Relaxed surfaces of Sr4Ti3Nb2O15 (R-3m)

Miller indices refer to the conventional cell with roughly a = 5.6 Å, c = 34.5 Å. A slab's termination, or an adsorbate's site, needn't be the most stable one. Unless it was free, the lattice is the bulk crystal's, which may come from another functional.

A (01-12) slab (6 Nb, 45 O, 12 Sr and 9 Ti atoms), relaxed in r2SCAN with the first 26 atoms held:
72
Lattice="5.5507 0 0 0 11.807 0 0 0 29.2799" pbc="T T F"
O 1.388 3.946 12.327
O 4.163 3.946 12.327
Nb 0 2.633 12.789
O 0 8.546 12.792
Sr 2.775 8.583 12.802
O 1.36 1.251 13.215
O 4.19 1.251 13.215
Ti 2.775 0.013 13.715
Sr 0 5.958 13.726
O 2.775 6.003 13.706
O 1.387 10.501 14.175
O 4.163 10.501 14.175
O 0 3.294 14.64
Ti 0 9.198 14.64
O 1.387 7.894 15.104
O 4.163 7.894 15.104
Sr 0 0.63 15.554
O 2.775 0.585 15.574
Ti 2.775 6.575 15.565
O 1.36 5.337 16.065
O 4.19 5.337 16.065
Nb 0 3.955 16.491
O 0 9.849 16.488
Sr 2.775 9.812 16.478
O 1.388 2.642 16.953
O 4.163 2.642 16.953
O 2.795 5.141 7.285
O 2.768 9.541 8.249
O 1.242 2.533 8.298
Nb 2.726 3.673 8.312
O 4.149 2.47 8.424
Sr 0.019 9.81 8.353
Sr 2.799 7.088 8.976
O 5.55 7.479 9.043
Ti 0 1.311 9.184
O 1.346 0.004 9.39
O 4.248 11.755 9.414
Ti 2.784 10.392 9.824
O 2.726 4.475 9.999
O 4.154 9.234 10.541
O 1.355 9.275 10.529
Ti 0.005 7.849 10.805
O 0.011 1.9 10.898
Sr 2.785 1.763 11.009
O 1.438 6.608 11.374
O 4.133 6.577 11.367
Nb 2.776 5.287 11.897
Sr 5.548 11.007 11.896
O 2.776 11.245 11.874
Nb 2.776 1.301 17.383
O 2.776 7.15 17.406
Sr 5.548 7.388 17.384
O 4.133 0.011 17.913
O 1.438 11.787 17.906
Sr 2.785 4.825 18.271
O 0.011 4.688 18.382
Ti 0.005 10.546 18.475
O 4.154 9.161 18.739
O 1.355 9.12 18.751
O 2.726 2.113 19.281
Ti 2.784 8.003 19.456
O 1.346 6.584 19.889
O 4.248 6.64 19.866
Ti 0 5.277 20.096
O 5.55 10.916 20.237
Sr 2.799 11.307 20.304
O 4.149 4.118 20.856
Sr 0.019 8.585 20.927
Nb 2.726 2.915 20.968
O 1.242 4.055 20.981
O 2.768 8.854 21.031
O 2.795 1.447 21.995

A (01-12) slab (6 Nb, 45 O, 12 Sr and 9 Ti atoms), relaxed in r2SCAN with the first 24 atoms held:
72
Lattice="5.5507 0 0 0 11.807 0 0 0 28.7886" pbc="T T F"
Ti 2.775 0.013 12.335
Sr 0 5.958 12.347
O 2.775 6.003 12.327
O 1.387 10.501 12.796
O 4.163 10.501 12.796
O 0 3.294 13.261
Ti 0 9.198 13.261
O 1.387 7.894 13.725
O 4.163 7.894 13.725
Sr 0 0.63 14.174
O 2.775 0.585 14.194
Ti 2.775 6.575 14.186
O 1.36 5.337 14.686
O 4.19 5.337 14.686
Nb 0 3.955 15.112
O 0 9.849 15.109
Sr 2.775 9.812 15.099
O 1.388 2.642 15.574
O 4.163 2.642 15.574
Nb 2.775 1.329 16.036
O 2.775 7.241 16.039
Sr 0 7.278 16.049
O 1.415 11.753 16.462
O 4.136 11.753 16.462
O 0 7.135 7.69
Ti 0 1.018 7.864
Sr 2.775 7.017 7.853
O 1.467 0.076 8.031
O 4.083 0.076 8.031
O 2.775 4.627 8.662
Ti 2.775 10.418 8.768
O 1.439 9.197 8.874
O 4.112 9.197 8.874
O 0 2.059 9.269
Ti 0 7.777 9.301
Sr 2.775 2.064 9.641
O 1.435 6.671 10.023
O 4.116 6.671 10.023
Nb 2.775 5.255 10.413
O 2.775 11.049 10.437
Sr 0 10.943 10.605
O 1.38 3.895 10.93
O 4.171 3.895 10.93
O 0 8.628 11.372
Nb 0 2.69 11.503
Sr 2.775 8.464 11.537
O 1.353 1.21 11.646
O 4.197 1.21 11.646
O 0 4.588 16.893
Sr 2.775 4.728 17.035
Ti 0 10.492 17.011
O 1.364 9.252 17.486
O 4.187 9.252 17.486
O 2.775 1.979 17.931
Ti 2.775 7.838 17.992
O 1.387 6.559 18.265
O 4.164 6.559 18.265
O 0 11.382 18.724
Sr 2.775 10.928 19
Ti 0 5.313 19.102
O 1.5 4.182 19.507
O 4.051 4.182 19.507
Nb 2.775 2.607 19.697
O 2.775 8.379 19.731
Sr 0 8.652 19.858
Nb 0 0.079 20.55
O 1.417 1.638 20.524
O 4.134 1.638 20.524
Sr 2.775 6.079 20.552
O 0 6.287 20.605
O 1.316 10.721 20.996
O 4.235 10.721 20.996

A (01-15) slab (6 Nb, 45 O, 12 Sr and 9 Ti atoms), relaxed in r2SCAN with the first 24 atoms held:
72
Lattice="5.5507 0 0 2.7754 13.9041 0 0 0 25.3079" pbc="T T F"
O 1.415 6.939 11.629
O 4.136 6.939 11.629
Ti 5.551 0.043 11.688
O 1.388 1.44 11.692
O 4.163 1.44 11.692
Ti 2.775 2.824 11.688
O 1.388 4.209 11.684
O 4.163 4.209 11.684
Ti 5.551 5.605 11.688
Nb 2.775 8.385 11.687
O 4.163 9.776 11.688
O 6.938 9.776 11.688
Nb 5.551 11.168 11.689
O 4.19 12.614 11.748
O 6.911 12.614 11.748
O 2.775 2.824 13.648
Sr 5.551 2.792 13.626
O 5.551 5.526 13.632
Sr 2.775 5.576 13.628
Sr 2.775 0.086 13.679
O 5.551 0.055 13.657
O 2.775 8.392 13.653
Sr 2.775 11.207 13.677
O 5.551 11.257 13.673
O 4.199 12.666 7.488
O 6.902 12.666 7.488
O 4.191 9.805 7.563
O 6.91 9.805 7.563
O 1.385 1.499 7.72
O 4.166 1.499 7.72
Ti 2.775 2.806 7.847
O 1.389 4.262 7.753
O 4.162 4.262 7.753
Ti 5.551 5.528 7.846
O 4.16 7.051 7.751
O 6.941 7.051 7.751
Ti 2.775 8.287 7.829
Nb 5.551 11.057 7.774
Nb 2.775 13.876 7.79
O 5.551 0.056 9.644
Sr 2.775 5.569 9.634
Sr 5.551 8.309 9.634
O 2.775 8.362 9.643
O 5.551 11.224 9.623
Sr 2.775 0.056 9.699
O 2.775 2.806 9.657
Sr 5.551 2.844 9.669
O 5.551 5.606 9.656
O 1.38 1.43 15.593
O 4.171 1.43 15.593
O 1.36 4.15 15.6
O 4.191 4.15 15.6
O 4.139 9.869 15.641
O 6.962 9.869 15.641
O 4.163 12.587 15.639
O 6.938 12.587 15.639
Ti 5.551 0.091 15.714
O 4.179 7.044 15.705
O 6.922 7.044 15.705
Nb 2.775 8.378 15.731
Ti 5.551 11.167 15.716
Ti 2.775 2.848 15.784
Nb 5.551 5.579 15.812
Sr 2.775 0.048 17.366
Sr 5.551 8.449 17.439
Sr 2.775 11.255 17.396
Sr 5.551 2.816 17.472
O 5.551 0.088 17.597
O 2.775 2.568 17.572
O 5.551 5.517 17.619
O 2.775 8.69 17.608
O 5.551 11.17 17.598

A (01-18) slab (8 Nb, 60 O, 16 Sr and 12 Ti atoms), relaxed in r2SCAN with the first 36 atoms held:
96
Lattice="5.5507 0 0 0 17.1307 0 0 0 28.1553" pbc="T T F"
Ti 2.775 6.339 11.775
O 0 14.905 11.775
O 1.388 7.687 12.088
O 4.163 7.687 12.088
Sr 0 0.509 12.444
Ti 0 9.046 12.412
O 2.775 0.558 12.452
O 1.415 10.358 12.66
O 4.136 10.358 12.66
Nb 2.775 11.751 13.049
O 0 3.192 13.056
Sr 2.775 3.218 13.084
O 1.388 13.106 13.369
O 4.163 13.106 13.369
Sr 0 5.864 13.654
O 2.775 5.889 13.682
Nb 0 14.461 13.689
O 1.36 15.854 14.078
O 4.19 15.854 14.078
Ti 2.775 0.035 14.325
O 0 8.523 14.286
Sr 2.775 8.572 14.294
O 1.387 1.394 14.65
O 4.163 1.394 14.65
Ti 0 2.742 14.963
O 2.775 11.307 14.963
O 1.387 4.09 15.277
O 4.163 4.09 15.277
Ti 2.775 5.449 15.601
Sr 2.775 14.043 15.633
O 0 14.091 15.641
O 1.36 6.76 15.849
O 4.19 6.76 15.849
Nb 0 8.154 16.238
O 2.775 16.726 16.245
Sr 0 16.751 16.273
O 2.771 5.926 7.294
O 0.017 15.879 7.891
Ti 2.775 7.458 8.094
Sr 2.77 16.029 8.073
O 1.3 8.546 8.289
O 4.251 8.547 8.285
O 2.769 1.417 8.58
Ti 0 9.979 8.756
Sr 2.77 4.094 8.909
O 1.386 11.24 8.958
O 4.166 11.237 8.964
O 5.55 4.356 9.298
Ti 2.771 12.658 9.337
O 1.427 13.957 9.337
O 4.105 13.965 9.31
Nb 5.549 15.456 9.653
O 2.777 6.79 9.855
Sr 5.55 6.8 9.906
O 4.138 16.701 10.141
O 1.404 16.706 10.15
Nb 2.774 1.057 10.378
Sr 2.776 9.531 10.435
O 0.001 9.472 10.522
O 1.412 2.383 10.872
O 4.145 2.376 10.871
Ti 5.55 3.706 10.946
Sr 5.549 12.387 11.002
O 2.776 12.181 11.104
O 1.385 5.057 11.536
O 4.16 5.053 11.536
O 4.184 9.443 16.719
O 1.359 9.454 16.705
Sr 2.776 2.104 16.788
Nb 2.781 10.852 16.948
O 5.547 2.344 16.979
O 1.431 12.3 17.21
O 4.143 12.273 17.224
Sr 5.549 4.933 17.305
Ti 0.008 13.52 17.476
O 2.777 5.026 17.616
O 1.365 14.991 17.837
O 4.169 14.974 17.839
O 0.016 7.36 18.169
Ti 2.778 16.225 18.307
O 4.232 0.542 18.614
O 1.328 0.561 18.619
Ti 5.55 1.842 18.707
O 2.748 10.692 18.839
Sr 0.015 10.498 18.917
O 1.355 3.291 19.237
O 4.16 3.26 19.244
Sr 2.779 13.188 19.268
Nb 2.773 4.53 19.392
O 0.009 13.145 19.41
Sr 0.003 15.65 19.832
Nb 0.013 7.002 19.992
O 2.769 15.606 20.014
O 4.099 5.848 20.205
O 1.489 5.867 20.237
O 5.549 8.646 20.699

A (11-26) slab (10 Nb, 75 O, 20 Sr and 15 Ti atoms), relaxed in r2SCAN with the first 53 atoms held:
120
Lattice="9.6142 0 0 3.2047 12.647 0 0 0 29.519" pbc="T T F"
O 4.006 9.398 12.126
O 8.813 9.398 12.125
Nb 8.012 0.428 12.377
O 4.807 6.76 12.381
Sr 9.614 6.795 12.398
O 10.4 4.187 12.638
O 5.592 4.163 12.688
O 6.409 1.451 12.877
Ti 3.205 7.775 12.877
O 5.624 11.362 13.115
O 10.431 11.386 13.066
Nb 4.807 2.474 13.376
Sr 6.409 8.755 13.356
O 11.217 8.789 13.372
O 2.404 6.151 13.628
O 7.211 6.151 13.629
Sr 8.012 3.532 13.893
O 3.236 3.566 13.91
Ti 9.614 9.817 13.874
O 4.006 0.842 14.124
O 8.813 0.842 14.124
O 7.98 10.765 14.338
Ti 1.602 4.514 14.373
Sr 3.205 10.799 14.354
O 4.006 8.18 14.619
O 8.813 8.18 14.619
O 9.614 5.542 14.875
Sr 4.807 5.577 14.892
Nb 6.409 11.857 14.871
O 5.592 2.969 15.132
O 0.785 2.945 15.181
O 1.602 0.233 15.371
Ti 8.012 6.556 15.371
O 10.431 10.144 15.609
O 5.624 10.168 15.56
Sr 11.217 7.536 15.849
Nb 9.614 1.256 15.87
O 6.41 7.571 15.866
O 2.404 4.933 16.122
O 7.211 4.933 16.122
Sr 3.205 2.314 16.387
O 8.043 2.348 16.404
Ti 4.807 8.599 16.368
O 7.211 12.271 16.618
O 12.018 12.271 16.618
O 3.173 9.547 16.831
Sr 8.012 9.581 16.848
Ti 6.409 3.296 16.867
O 4.006 6.962 17.113
O 8.813 6.962 17.113
O 4.807 4.324 17.369
Sr 9.614 4.358 17.386
Nb 11.217 10.639 17.365
O 5.76 5.235 7.26
O 3.154 6.466 8.281
Nb 4.43 5.013 8.384
O 3.832 3.184 8.529
O 6.965 8.266 8.747
Sr 7.685 5.952 8.841
O 8.852 3.703 9.066
Sr 9.371 0.348 9.474
Ti 11.285 6.621 9.534
O 9.698 7.381 9.535
O 8.944 10.293 9.629
O 3.367 0.163 9.663
Sr 4.799 8.324 9.716
Nb 3.15 1.905 9.848
O 3.813 10.689 9.771
O 1.344 2.168 10.025
O 5.273 5.422 9.969
O 1.454 4.955 10.114
Ti 7.838 9.05 10.124
O 10.581 12.52 10.652
Nb 9.487 3.657 10.753
O 6.347 10.035 10.851
Sr 10.999 10.027 10.879
O 2.474 7.406 10.969
O 7.186 7.302 11.181
O 8.092 4.874 11.333
Ti 4.702 10.916 11.403
O 8.729 2.116 11.509
O 3.944 2.303 11.472
Sr 8.107 11.841 11.648
Sr 3.289 4.801 11.749
O 3.351 12.194 11.867
Ti 6.465 5.834 11.979
O 5.583 1.796 17.593
O 0.679 1.711 17.652
O 9.531 11.626 17.774
Ti 3.196 5.412 17.875
O 5.615 8.934 18.133
O 10.487 8.905 18.05
Sr 6.508 6.383 18.235
O 1.661 6.28 18.363
O 2.275 3.726 18.469
Nb 8.01 12.634 18.523
O 7.251 3.775 18.634
Sr 8.05 0.884 18.804
O 3.195 1.174 18.877
O 11.9 11.11 19.039
Ti 9.755 7.509 19.107
O 7.271 10.982 19.215
O 8.099 8.337 19.391
Ti 1.746 2.29 19.45
O 4.137 5.49 19.672
Sr 4.804 2.959 19.837
O 8.984 5.592 19.762
Sr 3.064 8.985 19.774
Nb 6.396 9.359 19.802
O 5.789 0.683 19.909
O 9.371 2.776 20.113
Ti 8.098 4.122 20.197
O 5.882 7.489 20.517
O 10.747 7.687 20.544
O 5.076 10.006 20.802
O 2.478 2.898 20.909
Sr 1.936 5.366 20.998
O 6.505 4.497 21.162
Ti 5.183 5.939 21.161
O 3.911 6.021 22.295
